Relaxed structures from a DFT study of these cases:
- an O vacancy with added NH near the interface of amorphous HfO2 on amorphous In2O3
- an O vacancy near the interface of amorphous HfO2 on amorphous In2O3

They can include metastable forms and reference structures, such as a clean host or a free molecule. Learned potentials proposed many of the starting structures, and made any amorphous part.

A periodic cell (HHf40In52NO157, charge +3, net moment 1 μB), relaxed in r2SCAN:
251
Lattice="11 0 0 0 11 0 0 0 26.2338" pbc="T T T"
Hf 7.699 8.083 0.236
Hf 5.533 5.444 0.274
O 9.506 7.123 0.296
O 5.808 9.439 0.253
O 10.947 4.512 0.374
O 3.833 6.407 0.461
O 1.005 0.796 0.571
In 1.752 5.639 0.62
In 9.79 0.195 0.68
O 7.69 0.854 0.756
O 2.678 3.65 0.965
O 2.753 9.668 1.117
In 5.68 0.324 1.391
In 0.714 2.857 1.384
In 4.25 8.247 1.355
O 3.74 1.262 1.577
O 6.419 7.134 1.567
O 8.636 9.338 1.647
O 9.851 1.973 1.922
In 10.72 8.314 1.89
In 7.874 2.859 2.043
O 1.523 7.246 2.049
O 5.544 4.582 2.055
In 2.086 0.143 2.461
O 6.06 1.997 2.646
In 4.163 3.056 2.677
O 0.945 4.741 2.851
O 0.17 10.161 3.041
O 8.146 4.697 3.14
O 5.567 10.179 3.237
O 1.306 1.947 3.284
In 7.461 9.271 3.318
In 6.281 6.024 3.423
O 4.275 7.456 3.367
In 10.095 5.348 3.57
O 10.026 7.451 3.714
In 2.343 6.44 3.756
In 10.234 1.486 3.971
O 8.198 2.019 4.104
O 3.471 4.527 4.119
O 7.119 7.624 4.412
O 2.635 10.58 4.51
In 6.284 0.975 4.605
O 4.293 2.025 4.647
In 1.568 3.599 4.607
In 4.207 9.066 4.806
O 10.397 3.481 4.855
O 7.858 10.47 4.949
In 0.743 9.587 5.013
O 2.217 8.06 5.21
In 8.094 3.749 5.31
O 6.287 5.097 5.381
O 1.28 5.599 5.508
In 8.88 7.57 5.566
O 10.689 0.482 5.712
O 9.164 5.547 5.663
In 4.724 3.735 5.818
In 3.171 0.891 6.144
O 5.054 10.709 6.14
O 6.639 2.472 6.228
O 1.812 2.591 6.421
O 10.314 8.889 6.453
O 4.56 7.946 6.62
In 8.959 10.569 6.672
In 10.757 4.856 6.827
In 2.589 6.755 6.915
O 7.538 7.932 7.13
O 4.097 5.226 7.213
In 5.943 6.376 7.167
O 4.177 2.361 7.487
In 0.311 1.638 7.559
O 1.86 10.947 7.644
O 9.791 3.165 7.667
In 5.655 9.419 7.834
In 6.014 1.486 7.956
O 1.471 5.041 8.109
O 7.377 10.828 8.094
O 10.09 0.141 8.406
O 1.552 7.739 8.42
In 2.932 3.675 8.527
O 9.794 6.017 8.462
In 0.408 9.433 8.54
O 7.17 5.204 8.611
In 8.165 7.274 9.04
O 4.693 10.991 9.041
O 5.915 7.749 9.076
O 1.504 2.204 9.385
In 9 4.042 9.411
In 0.593 6.228 9.544
In 2.688 0.409 9.633
O 9.61 8.82 9.613
O 6.49 2.348 9.771
In 8.613 10.903 9.974
O 4.011 4.325 10.133
In 6.038 4.41 10.197
O 1.371 10.005 10.429
O 9.408 1.917 10.636
O 10.678 4.608 10.579
O 6.652 10.049 10.913
In 5.522 0.847 10.966
In 5.679 8.03 11.13
In 0.408 2.73 11.157
O 3.59 7.436 11.241
O 7.907 7.37 11.156
O 7.908 4.335 11.289
O 3.547 1.177 11.428
O 0.59 7.101 11.417
O 5.75 5.912 11.716
In 9.746 8.254 11.703
In 2.03 8.625 11.833
In 3.683 5.437 11.946
O 1.93 4.24 12.045
O 9.062 10.272 11.975
In 8.328 2.614 12.4
O 6.763 1.239 12.567
In 0.165 5.399 12.728
In 7.642 5.934 12.724
O 0.953 1.471 12.849
O 10.273 3.556 13.039
In 2.982 2.431 13.054
O 4.555 3.761 13.152
O 5.875 8.661 13.193
O 0.206 9.017 13.234
In 7.226 10.278 13.158
O 9.518 6.787 13.316
In 10.456 10.957 13.304
O 3.182 9.141 13.496
O 9.188 1.473 14.035
O 7.288 3.599 14.19
O 3.88 6.202 14.218
O 1.62 3.75 14.584
O 6.652 6.132 14.563
O 0.75 6.356 14.59
Hf 4.6 8.141 14.63
O 8.739 9.275 14.643
O 3.583 1.127 14.684
Hf 0.092 2.552 14.692
In 2.246 10.489 14.708
Hf 5.452 4.369 14.799
Hf 10.435 7.952 14.997
O 6.788 0.287 15.174
O 0.435 0.445 15.189
Hf 2.341 5.462 15.453
Hf 7.865 2.184 15.56
O 1.244 8.746 15.613
O 9.698 3.521 15.737
O 6.176 8.474 15.893
O 3.696 3.969 15.963
O 3.788 9.73 16.054
Hf 4.875 0.615 16.224
O 5.863 2.589 16.178
O 9.221 6.504 16.195
Hf 7.157 6.85 16.45
Hf 8.021 10.033 16.431
O 9.008 0.822 16.609
O 3.438 7.099 16.595
O 5.692 5.419 16.729
O 0.95 2.205 16.877
O 10.089 9.441 16.866
H 4.079 6.609 17.14
Hf 10.903 0.507 17.293
Hf 9.349 4.718 17.267
Hf 2.196 8.647 17.336
O 1.748 5.051 17.366
Hf 2.673 3.106 17.494
O 7.984 3.203 17.454
O 6.17 10.71 17.578
O 3.505 1.03 17.703
O 7.907 8.374 17.738
Hf 6.223 3.971 17.991
O 0.629 7.492 18.071
O 1.441 10.423 18.088
O 7.66 5.609 18.224
O 4.532 3.087 18.502
O 10.563 4.448 18.765
Hf 9.908 8.599 18.812
O 8.554 10.393 18.773
O 10.506 1.373 19.149
O 3.181 8.914 19.109
Hf 6.667 9.591 19.116
O 4.003 5.407 19.3
Hf 1.071 5.871 19.285
O 5.92 7.753 19.291
O 2.086 3.392 19.48
Hf 3.065 10.948 19.46
N 3.129 6.312 19.69
O 9.047 7.161 19.879
O 6.247 4.304 20.079
Hf 0.167 2.996 20.203
Hf 7.152 6.304 20.216
O 4.929 10.225 20.189
O 10.442 9.809 20.313
Hf 9.034 0.519 20.447
Hf 4.171 3.485 20.447
O 7.225 1.648 20.591
O 0.496 7.401 20.6
Hf 4.211 7.922 20.634
O 3.764 1.482 20.708
O 7.298 10.14 21.029
O 0.318 4.894 21.117
O 1.903 10.692 21.158
O 9.532 2.447 21.323
O 8.484 5.056 21.274
O 5.502 6.656 21.481
Hf 5.706 0.628 21.627
Hf 7.467 3.396 21.785
Hf 0.846 9.033 21.756
O 3.197 4.533 21.866
Hf 9.887 6.493 21.853
O 1.08 2.404 21.956
O 7.835 7.498 22.001
O 2.808 8.058 22.049
O 5.391 2.723 22.121
O 9.341 0.076 22.397
O 10.016 8.472 22.66
Hf 2.471 1.009 22.834
O 4.224 10.866 22.765
Hf 8.068 9.48 22.883
Hf 1.347 4.4 22.981
O 6.451 4.736 23.094
O 0.68 6.417 23.134
Hf 10.215 1.73 23.326
Hf 6.501 6.742 23.389
O 6.773 0.259 23.468
O 8.203 2.725 23.519
Hf 4.439 4.338 23.538
O 6.132 8.787 23.562
O 0.81 0.542 23.823
O 2.985 2.757 23.784
O 1.16 8.978 23.84
O 10.762 3.618 23.947
O 9.239 6.226 23.9
O 4.571 6.377 23.928
Hf 2.619 7.251 24.027
O 2.532 5.164 24.417
Hf 5.009 10.227 24.561
Hf 10.462 7.823 24.714
O 8.54 8.937 24.797
O 3.125 0.393 24.881
O 9.351 1.083 25.049
O 3.51 8.854 24.952
Hf 7.415 1.746 25.125
In 9.384 4.666 25.286
O 4.986 3.826 25.434
O 6.904 6.486 25.394
O 5.479 1.074 25.557
O 1.24 7.242 25.587
Hf 1.754 10.08 25.568
In 3.544 2.223 25.856
O 7.815 3.557 26.183
O 10.852 9.452 26.226

A periodic cell (HHf40In52NO157, charge +4), relaxed in r2SCAN:
251
Lattice="11 0 0 0 11 0 0 0 26.2338" pbc="T T T"
Hf 5.438 5.497 0.227
O 5.82 9.448 0.223
O 9.506 7.12 0.308
Hf 7.692 8.075 0.262
O 10.923 4.499 0.371
O 3.743 6.462 0.445
O 0.998 0.791 0.549
In 9.782 0.182 0.69
In 1.691 5.652 0.739
O 7.687 0.832 0.751
O 2.662 3.656 0.938
O 2.755 9.695 1.109
In 0.707 2.837 1.35
In 5.673 0.336 1.378
In 4.242 8.271 1.39
O 3.736 1.278 1.555
O 6.335 7.178 1.554
O 8.63 9.331 1.659
O 9.844 1.967 1.91
In 10.704 8.339 1.91
In 7.876 2.871 2.035
O 5.495 4.62 2.004
O 1.52 7.316 2.092
In 2.087 0.157 2.463
O 6.054 2.02 2.624
In 4.155 3.075 2.658
O 0.946 4.79 2.827
O 0.152 10.197 3.037
O 8.126 4.718 3.117
O 5.543 10.186 3.212
O 1.304 1.971 3.258
In 7.438 9.291 3.327
In 6.252 6.031 3.403
O 4.257 7.47 3.395
In 10.077 5.358 3.562
O 10.028 7.459 3.725
In 2.329 6.475 3.792
In 10.228 1.5 3.962
O 8.191 2.042 4.094
O 3.462 4.541 4.107
O 7.122 7.619 4.387
O 2.619 10.597 4.504
In 6.269 0.999 4.595
O 4.285 2.036 4.631
In 1.564 3.616 4.59
O 10.399 3.502 4.82
In 4.187 9.083 4.824
O 7.834 10.496 4.947
In 0.725 9.609 5.016
O 2.199 8.089 5.243
In 8.074 3.766 5.302
O 6.27 5.108 5.364
O 1.279 5.608 5.512
In 8.87 7.574 5.562
O 10.674 0.5 5.707
O 9.154 5.549 5.661
In 4.709 3.747 5.808
In 3.16 0.908 6.139
O 5.038 10.718 6.132
O 6.626 2.485 6.221
O 1.799 2.606 6.408
O 10.294 8.906 6.45
O 4.55 7.955 6.628
In 8.944 10.585 6.668
In 10.753 4.866 6.823
In 2.585 6.771 6.934
O 7.525 7.935 7.119
O 4.091 5.235 7.212
In 5.936 6.383 7.161
O 4.168 2.371 7.478
In 0.305 1.649 7.556
O 1.849 10.96 7.641
O 9.79 3.177 7.665
In 5.645 9.431 7.834
In 6.006 1.499 7.952
O 1.465 5.056 8.112
O 7.365 10.837 8.09
O 10.078 0.156 8.402
O 1.545 7.757 8.434
In 2.924 3.686 8.52
O 9.786 6.024 8.463
In 0.397 9.449 8.537
O 7.165 5.21 8.61
O 4.684 0.004 9.041
In 8.157 7.286 9.03
O 5.913 7.759 9.072
O 1.501 2.214 9.385
In 8.995 4.054 9.41
In 0.582 6.242 9.544
In 2.68 0.418 9.633
O 9.601 8.832 9.61
O 6.489 2.352 9.77
In 8.606 10.911 9.972
O 4.004 4.32 10.133
In 6.033 4.412 10.191
O 1.357 10.021 10.437
O 9.408 1.918 10.65
O 10.674 4.616 10.586
O 6.649 10.057 10.914
In 5.517 0.854 10.963
O 7.904 7.381 11.148
In 5.674 8.037 11.122
In 0.406 2.734 11.155
O 7.903 4.335 11.295
O 3.587 7.445 11.251
O 3.541 1.167 11.439
O 0.585 7.114 11.418
O 5.744 5.916 11.708
In 9.744 8.263 11.696
In 2.029 8.637 11.829
In 3.677 5.436 11.936
O 9.059 10.274 11.98
O 1.925 4.238 12.067
In 8.321 2.613 12.409
O 6.754 1.241 12.573
In 0.148 5.401 12.712
In 7.637 5.95 12.704
O 0.949 1.481 12.856
In 2.982 2.424 13.059
O 10.264 3.558 13.053
O 4.556 3.753 13.148
O 5.881 8.657 13.191
O 0.209 9.027 13.248
In 7.222 10.282 13.151
O 9.512 6.795 13.312
In 10.465 10.969 13.288
O 3.179 9.144 13.508
O 9.185 1.466 14.05
O 7.275 3.57 14.216
O 3.885 6.195 14.197
O 1.616 3.737 14.614
O 6.66 6.119 14.553
O 0.746 6.351 14.572
Hf 4.598 8.135 14.614
O 3.577 1.13 14.713
Hf 0.078 2.551 14.695
O 8.727 9.258 14.653
In 2.244 10.481 14.727
Hf 5.452 4.363 14.789
Hf 10.437 7.948 14.986
O 6.79 0.293 15.193
O 0.438 0.438 15.198
Hf 2.339 5.469 15.423
Hf 7.866 2.177 15.585
O 1.255 8.711 15.634
O 9.694 3.52 15.755
O 6.163 8.462 15.897
O 3.698 3.974 15.955
O 3.779 9.735 16.092
Hf 4.874 0.619 16.244
O 5.86 2.587 16.235
O 9.23 6.5 16.205
Hf 7.163 6.847 16.43
Hf 8.03 10.028 16.424
O 9.027 0.812 16.622
O 3.465 7.098 16.552
O 5.691 5.426 16.722
O 0.943 2.193 16.91
O 10.105 9.419 16.865
H 4.16 6.587 17.006
Hf 10.917 0.475 17.292
Hf 9.349 4.721 17.277
Hf 2.228 8.62 17.336
O 1.758 5.074 17.356
Hf 2.655 3.13 17.47
O 7.991 3.2 17.484
O 6.173 10.705 17.591
O 7.904 8.367 17.735
O 3.543 1.059 17.76
Hf 6.226 3.982 17.989
O 0.666 7.457 18.109
O 1.494 10.397 18.086
O 7.645 5.606 18.229
O 4.46 3.233 18.524
O 10.571 4.462 18.776
Hf 9.925 8.565 18.804
O 8.588 10.377 18.77
O 4.068 5.763 18.978
Hf 6.703 9.585 19.105
O 10.551 1.335 19.164
O 3.18 8.793 19.181
Hf 1.098 5.814 19.302
O 5.947 7.773 19.371
O 2.09 3.54 19.48
Hf 3.073 10.883 19.46
N 3.31 6.389 19.703
O 9.072 7.129 19.872
O 6.177 4.323 20.089
Hf 0.174 2.975 20.202
Hf 7.151 6.301 20.233
O 4.94 10.183 20.217
O 10.47 9.759 20.311
Hf 9.061 0.494 20.442
Hf 4.167 3.385 20.492
O 7.237 1.631 20.574
O 0.546 7.336 20.639
O 3.732 1.445 20.699
Hf 4.327 8.067 20.817
O 7.319 10.128 21.022
O 0.321 4.867 21.128
O 1.934 10.63 21.163
O 9.544 2.429 21.314
O 8.489 5.024 21.253
O 5.506 6.643 21.532
Hf 5.757 0.589 21.656
Hf 7.48 3.373 21.776
O 3.237 4.571 21.799
Hf 0.864 8.979 21.776
O 1.11 2.377 21.92
Hf 9.892 6.461 21.857
O 7.854 7.479 21.982
O 5.402 2.672 22.117
O 2.821 7.99 22.117
O 9.358 0.047 22.386
O 10.027 8.445 22.667
O 4.236 10.831 22.746
Hf 2.486 0.981 22.826
Hf 8.085 9.452 22.874
Hf 1.352 4.376 22.974
O 6.466 4.716 23.073
O 0.625 6.364 23.186
Hf 10.215 1.697 23.331
Hf 6.588 6.706 23.434
O 6.791 0.22 23.457
O 8.206 2.69 23.501
Hf 4.454 4.35 23.529
O 6.104 8.756 23.486
O 2.997 2.757 23.729
O 0.819 0.513 23.807
O 10.777 3.586 23.937
O 9.156 6.202 23.885
O 1.166 8.934 23.867
O 4.653 6.349 24.052
Hf 2.638 7.225 24.11
O 2.577 5.147 24.353
Hf 5.017 10.198 24.565
Hf 10.459 7.788 24.729
O 8.495 8.882 24.783
O 3.133 0.395 24.857
O 9.354 1.044 25.038
O 3.513 8.857 24.97
Hf 7.421 1.732 25.133
In 9.378 4.647 25.271
O 4.987 3.818 25.416
O 6.936 6.448 25.439
O 5.483 1.067 25.529
O 1.217 7.182 25.609
Hf 1.746 10.097 25.567
In 3.551 2.229 25.835
O 7.846 3.508 26.164
O 10.843 9.441 26.211

A periodic cell (HHf40In52NO157, charge +4, net moment 2 μB), relaxed in r2SCAN:
251
Lattice="11 0 0 0 11 0 0 0 26.2338" pbc="T T T"
O 5.802 9.431 0.235
Hf 5.509 5.454 0.277
O 9.502 7.116 0.296
Hf 7.696 8.071 0.255
O 10.948 4.499 0.365
O 3.808 6.415 0.454
O 0.995 0.789 0.562
In 9.781 0.191 0.688
In 1.73 5.642 0.673
O 7.682 0.845 0.75
O 2.676 3.649 0.954
O 2.749 9.678 1.107
In 5.675 0.321 1.389
In 0.712 2.846 1.374
In 4.235 8.249 1.369
O 3.737 1.263 1.567
O 6.398 7.13 1.56
O 8.629 9.336 1.649
O 9.844 1.972 1.919
In 10.716 8.324 1.9
O 5.534 4.584 2.05
In 7.871 2.869 2.052
O 1.532 7.279 2.06
In 2.085 0.146 2.463
O 6.057 1.996 2.639
In 4.159 3.055 2.677
O 0.948 4.764 2.835
O 0.163 10.172 3.035
O 8.141 4.71 3.136
O 5.557 10.175 3.225
O 1.305 1.957 3.272
In 7.457 9.284 3.327
In 6.276 6.024 3.426
O 4.272 7.459 3.374
In 10.09 5.352 3.573
O 10.029 7.455 3.717
In 2.339 6.454 3.77
In 10.229 1.496 3.97
O 8.194 2.035 4.106
O 3.469 4.532 4.115
O 7.124 7.625 4.403
O 2.629 10.587 4.506
In 6.278 0.986 4.607
O 4.291 2.03 4.644
In 1.568 3.607 4.6
O 10.402 3.492 4.841
In 4.2 9.073 4.811
O 7.851 10.488 4.948
In 0.736 9.597 5.013
O 2.211 8.072 5.219
In 8.09 3.756 5.321
O 6.283 5.102 5.382
O 1.28 5.604 5.508
In 8.879 7.572 5.568
O 10.684 0.49 5.709
O 9.163 5.55 5.665
In 4.719 3.741 5.818
In 3.167 0.898 6.143
O 5.048 10.713 6.134
O 6.633 2.478 6.23
O 1.807 2.6 6.417
O 10.307 8.898 6.452
O 4.555 7.951 6.621
In 8.953 10.577 6.671
In 10.759 4.863 6.827
In 2.588 6.765 6.922
O 7.532 7.937 7.126
O 4.094 5.231 7.214
In 5.939 6.382 7.167
O 4.173 2.365 7.485
In 0.308 1.646 7.556
O 1.855 10.954 7.643
O 9.787 3.174 7.664
In 5.649 9.427 7.832
In 6.011 1.494 7.96
O 1.469 5.052 8.112
O 7.372 10.834 8.094
O 10.086 0.15 8.403
O 1.552 7.751 8.427
In 2.927 3.682 8.521
O 9.789 6.024 8.464
In 0.404 9.443 8.537
O 7.167 5.209 8.614
In 8.16 7.284 9.036
O 4.689 10.998 9.043
O 5.912 7.755 9.073
O 1.502 2.211 9.385
In 8.997 4.056 9.409
In 0.587 6.241 9.543
In 2.683 0.415 9.632
O 9.606 8.828 9.611
O 6.49 2.351 9.777
In 8.61 10.909 9.969
O 4.006 4.32 10.135
In 6.034 4.413 10.196
O 1.361 10.018 10.435
O 9.406 1.918 10.643
O 10.677 4.616 10.584
O 6.647 10.055 10.918
In 5.516 0.853 10.967
In 5.674 8.035 11.123
In 0.404 2.733 11.153
O 3.587 7.443 11.248
O 7.902 7.379 11.154
O 7.905 4.341 11.295
O 3.54 1.169 11.438
O 0.587 7.11 11.42
O 5.743 5.916 11.716
In 9.743 8.26 11.696
In 2.029 8.635 11.829
In 3.675 5.438 11.934
O 9.06 10.274 11.973
O 1.925 4.239 12.065
In 8.318 2.615 12.397
O 6.751 1.243 12.578
In 0.149 5.401 12.717
In 7.633 5.947 12.718
O 0.948 1.48 12.855
O 10.263 3.556 13.042
In 2.979 2.43 13.052
In 7.222 10.28 13.144
O 4.551 3.761 13.151
O 5.878 8.658 13.192
O 0.204 9.025 13.244
O 9.511 6.795 13.315
In 10.458 10.968 13.289
O 3.18 9.148 13.503
O 9.178 1.47 14.038
O 7.271 3.593 14.205
O 3.877 6.204 14.21
O 1.606 3.75 14.612
O 6.643 6.134 14.566
O 0.739 6.355 14.585
Hf 4.598 8.143 14.617
O 8.726 9.274 14.641
O 3.571 1.136 14.705
Hf 0.077 2.553 14.688
In 2.238 10.489 14.713
Hf 5.442 4.373 14.792
Hf 10.433 7.955 14.986
O 6.775 0.292 15.189
O 0.429 0.442 15.194
Hf 2.337 5.474 15.431
Hf 7.857 2.183 15.563
O 1.252 8.729 15.623
O 9.685 3.526 15.733
O 3.688 3.973 15.949
O 6.166 8.482 15.898
O 3.776 9.739 16.077
Hf 4.872 0.618 16.227
O 5.855 2.592 16.215
O 9.207 6.507 16.194
Hf 7.146 6.856 16.446
Hf 8.023 10.031 16.415
O 9.008 0.818 16.608
O 3.456 7.101 16.583
O 5.675 5.429 16.741
O 0.922 2.204 16.893
O 10.094 9.429 16.859
H 4.143 6.601 17.061
Hf 10.896 0.49 17.289
Hf 9.335 4.726 17.253
Hf 2.214 8.635 17.33
O 1.77 5.072 17.369
Hf 2.651 3.108 17.46
O 7.99 3.2 17.463
O 6.156 10.717 17.603
O 3.52 1.063 17.732
O 7.906 8.378 17.735
Hf 6.229 3.973 17.983
O 0.641 7.468 18.071
O 1.463 10.414 18.085
O 7.647 5.607 18.228
O 4.465 3.217 18.502
O 10.552 4.485 18.764
Hf 9.925 8.585 18.808
O 8.581 10.392 18.765
O 3.184 8.88 19.144
Hf 6.703 9.586 19.098
O 10.525 1.365 19.154
O 4.051 5.579 19.275
Hf 1.052 5.822 19.266
O 5.915 7.766 19.298
Hf 3.057 10.926 19.45
O 2.078 3.498 19.467
N 3.179 6.345 19.675
O 9.035 7.172 19.877
O 6.196 4.324 20.079
Hf 0.171 2.986 20.208
Hf 7.145 6.316 20.231
O 10.46 9.797 20.308
O 4.934 10.171 20.251
Hf 9.047 0.513 20.443
Hf 4.181 3.425 20.48
O 7.229 1.649 20.582
O 0.501 7.372 20.588
O 3.777 1.462 20.678
Hf 4.299 8.124 20.74
O 7.317 10.139 21.017
O 0.313 4.882 21.115
O 8.489 5.042 21.242
O 1.917 10.674 21.153
O 9.537 2.442 21.324
O 5.48 6.711 21.477
Hf 5.745 0.613 21.661
Hf 7.474 3.395 21.781
O 3.219 4.533 21.833
Hf 0.847 9.008 21.751
O 1.104 2.392 21.924
Hf 9.887 6.477 21.853
O 7.837 7.477 22.002
O 5.399 2.696 22.128
O 2.81 8.053 22.053
O 9.348 0.064 22.391
O 10.016 8.459 22.652
Hf 2.469 0.997 22.839
O 4.224 10.865 22.758
Hf 8.077 9.469 22.875
Hf 1.352 4.388 22.972
O 6.437 4.759 23.04
O 0.686 6.406 23.122
Hf 10.204 1.718 23.336
Hf 6.496 6.753 23.406
O 6.785 0.251 23.464
O 8.192 2.729 23.517
Hf 4.437 4.346 23.539
O 6.087 8.799 23.476
O 0.805 0.539 23.82
O 2.987 2.755 23.763
O 1.154 8.966 23.841
O 10.771 3.606 23.931
O 9.243 6.208 23.894
O 4.573 6.38 23.942
Hf 2.607 7.238 24.043
O 2.546 5.152 24.388
Hf 4.995 10.214 24.569
Hf 10.455 7.811 24.718
O 8.497 8.898 24.779
O 3.12 0.393 24.873
O 3.498 8.853 24.948
O 9.341 1.075 25.046
Hf 7.406 1.753 25.139
In 9.387 4.657 25.286
O 4.999 3.824 25.421
O 6.898 6.479 25.394
O 5.474 1.069 25.545
O 1.224 7.21 25.587
Hf 1.741 10.086 25.57
In 3.548 2.226 25.851
O 7.823 3.548 26.183
O 10.835 9.444 26.212

A periodic cell (HHf40In52NO157, charge +3, net moment 1 μB), relaxed in r2SCAN:
251
Lattice="11 0 0 0 11 0 0 0 26.2338" pbc="T T T"
Hf 5.471 5.497 0.223
Hf 7.702 8.105 0.221
O 5.847 9.472 0.239
O 9.524 7.131 0.293
O 10.938 4.53 0.383
O 3.783 6.465 0.473
O 1.033 0.806 0.558
In 9.814 0.189 0.684
In 1.728 5.665 0.678
O 7.71 0.848 0.771
O 2.672 3.664 0.956
O 2.78 9.688 1.118
In 5.688 0.348 1.379
In 0.72 2.861 1.365
In 4.288 8.283 1.385
O 3.749 1.282 1.567
O 6.372 7.21 1.572
O 8.651 9.33 1.652
O 9.867 1.977 1.912
In 10.707 8.331 1.899
In 7.889 2.863 2.028
O 5.52 4.627 2.009
O 1.505 7.285 2.083
In 2.097 0.156 2.456
O 6.063 2.028 2.635
In 4.168 3.085 2.655
O 0.951 4.767 2.844
O 0.162 10.191 3.035
O 8.142 4.707 3.124
O 5.555 10.187 3.215
O 1.313 1.962 3.273
In 7.444 9.268 3.305
In 6.267 6.034 3.4
O 4.264 7.467 3.392
In 10.091 5.359 3.563
O 10.023 7.461 3.725
In 2.339 6.462 3.774
In 10.242 1.491 3.959
O 8.204 2.022 4.091
O 3.471 4.538 4.112
O 7.114 7.621 4.404
O 2.625 10.586 4.505
In 6.278 0.984 4.588
O 4.288 2.029 4.632
In 1.571 3.608 4.597
O 10.401 3.492 4.839
In 4.194 9.075 4.819
O 7.839 10.471 4.939
In 0.729 9.595 5.007
O 2.202 8.076 5.232
In 8.084 3.755 5.289
O 6.278 5.099 5.363
O 1.281 5.602 5.511
In 8.869 7.571 5.564
O 10.679 0.489 5.707
O 9.156 5.546 5.659
In 4.719 3.737 5.806
In 3.163 0.899 6.135
O 5.044 10.711 6.136
O 6.635 2.473 6.214
O 1.802 2.598 6.416
O 10.299 8.896 6.451
O 4.548 7.947 6.626
In 8.944 10.577 6.66
In 10.751 4.853 6.818
In 2.582 6.759 6.925
O 7.523 7.928 7.126
O 4.09 5.224 7.207
In 5.935 6.373 7.154
O 4.171 2.362 7.475
In 0.303 1.636 7.554
O 1.849 10.947 7.639
O 9.787 3.164 7.662
In 5.645 9.416 7.835
In 6.006 1.483 7.941
O 1.461 5.043 8.11
O 7.366 10.824 8.088
O 10.076 0.139 8.399
O 1.541 7.742 8.427
In 2.92 3.672 8.515
O 9.78 6.016 8.455
In 0.391 9.432 8.535
O 7.157 5.199 8.604
In 8.149 7.271 9.036
O 4.679 10.989 9.034
O 5.902 7.742 9.075
O 1.494 2.201 9.381
In 8.985 4.042 9.4
In 0.575 6.229 9.541
In 2.673 0.403 9.629
O 9.595 8.815 9.614
O 6.477 2.344 9.757
In 8.602 10.893 9.97
O 3.995 4.314 10.129
In 6.022 4.404 10.186
O 1.354 10.002 10.432
O 9.397 1.904 10.632
O 10.661 4.605 10.574
O 6.638 10.036 10.909
In 5.511 0.839 10.95
In 0.393 2.725 11.15
In 5.663 8.017 11.128
O 3.572 7.426 11.249
O 7.888 7.358 11.152
O 7.892 4.325 11.28
O 3.536 1.164 11.424
O 0.57 7.101 11.415
O 5.731 5.896 11.717
In 9.726 8.241 11.706
In 2.015 8.621 11.835
In 3.663 5.421 11.941
O 1.91 4.228 12.046
O 9.049 10.255 11.975
In 8.313 2.604 12.391
O 6.753 1.228 12.547
In 0.137 5.388 12.715
In 7.624 5.92 12.719
O 0.934 1.466 12.845
O 10.253 3.542 13.03
In 2.962 2.405 13.053
O 4.524 3.748 13.161
O 5.855 8.647 13.192
In 7.209 10.268 13.151
O 9.495 6.777 13.313
O 0.201 9.01 13.257
In 10.449 10.949 13.29
O 3.159 9.129 13.51
O 9.173 1.456 14.026
O 7.248 3.575 14.184
O 3.872 6.191 14.223
O 1.593 3.739 14.588
O 6.647 6.103 14.568
O 0.733 6.362 14.554
Hf 4.579 8.13 14.628
O 8.715 9.25 14.648
O 3.553 1.105 14.69
Hf 0.071 2.53 14.688
In 2.223 10.451 14.748
Hf 5.418 4.363 14.801
Hf 10.428 7.951 15.004
O 6.775 0.286 15.147
O 0.416 0.416 15.188
Hf 2.299 5.466 15.44
Hf 7.837 2.165 15.545
O 9.665 3.508 15.707
O 1.254 8.699 15.675
O 6.153 8.454 15.891
O 3.659 3.986 15.972
O 3.776 9.718 16.085
Hf 4.855 0.612 16.228
O 5.827 2.586 16.189
O 9.222 6.497 16.196
Hf 7.153 6.845 16.438
Hf 7.996 10.03 16.429
O 9.001 0.815 16.603
O 3.425 7.065 16.613
O 5.652 5.441 16.747
O 0.902 2.185 16.866
O 10.073 9.437 16.863
H 4.135 6.551 17.046
Hf 9.322 4.688 17.238
Hf 10.89 0.473 17.297
O 1.623 5.037 17.321
O 7.954 3.191 17.432
Hf 2.224 8.624 17.399
Hf 2.615 3.105 17.473
O 6.191 10.702 17.52
O 3.503 1.076 17.711
O 7.879 8.364 17.747
Hf 6.203 3.973 17.986
O 0.599 7.524 18.106
O 1.476 10.411 18.09
O 7.64 5.599 18.204
O 4.447 3.214 18.504
O 10.472 4.37 18.776
Hf 9.864 8.597 18.797
O 8.534 10.395 18.777
Hf 6.631 9.636 19.135
O 10.531 1.331 19.167
Hf 0.894 5.827 19.249
O 3.291 8.921 19.174
O 5.932 7.792 19.404
O 2.054 3.454 19.46
O 4.053 5.635 19.523
Hf 3.079 10.967 19.481
N 2.876 6.227 19.616
O 9.132 7.056 19.832
O 5.018 10.549 20.021
O 6.221 4.327 20.058
Hf 0.171 2.961 20.226
Hf 7.194 6.301 20.213
O 10.431 9.763 20.313
Hf 9.04 0.506 20.457
Hf 4.14 3.491 20.472
O 7.251 1.665 20.586
Hf 4.135 7.563 20.564
O 0.522 7.352 20.667
O 3.63 1.546 20.775
O 7.294 10.146 21.045
O 0.277 4.864 21.132
O 1.916 10.649 21.171
O 9.538 2.436 21.329
O 8.462 5.059 21.312
Hf 5.729 0.657 21.624
O 5.579 6.564 21.567
Hf 7.479 3.388 21.803
Hf 0.878 8.994 21.765
O 3.204 4.569 21.875
Hf 9.898 6.49 21.876
O 1.077 2.393 21.977
O 7.883 7.527 21.954
O 5.394 2.731 22.09
O 2.863 7.944 22.073
O 9.362 0.067 22.397
O 10.05 8.472 22.686
O 4.258 10.833 22.729
Hf 2.501 0.996 22.822
Hf 8.089 9.475 22.891
Hf 1.341 4.4 23
O 6.492 4.67 23.178
O 0.607 6.368 23.212
Hf 10.239 1.712 23.335
Hf 6.633 6.689 23.408
O 6.794 0.232 23.47
O 8.221 2.674 23.506
Hf 4.461 4.343 23.555
O 6.207 8.73 23.629
O 0.836 0.52 23.823
O 2.999 2.757 23.775
O 1.219 8.947 23.84
O 9.131 6.241 23.89
O 10.76 3.61 23.968
O 4.68 6.342 24.06
Hf 2.689 7.249 24.079
O 2.567 5.171 24.395
Hf 5.059 10.218 24.544
Hf 10.488 7.82 24.727
O 8.586 8.958 24.811
O 3.162 0.386 24.855
O 3.558 8.857 24.969
O 9.377 1.059 25.054
Hf 7.444 1.732 25.133
In 9.378 4.69 25.291
O 6.962 6.458 25.449
O 5.502 1.079 25.542
O 4.971 3.821 25.454
O 1.268 7.243 25.6
Hf 1.787 10.083 25.559
In 3.543 2.22 25.848
O 7.853 3.524 26.168
O 10.887 9.454 26.221
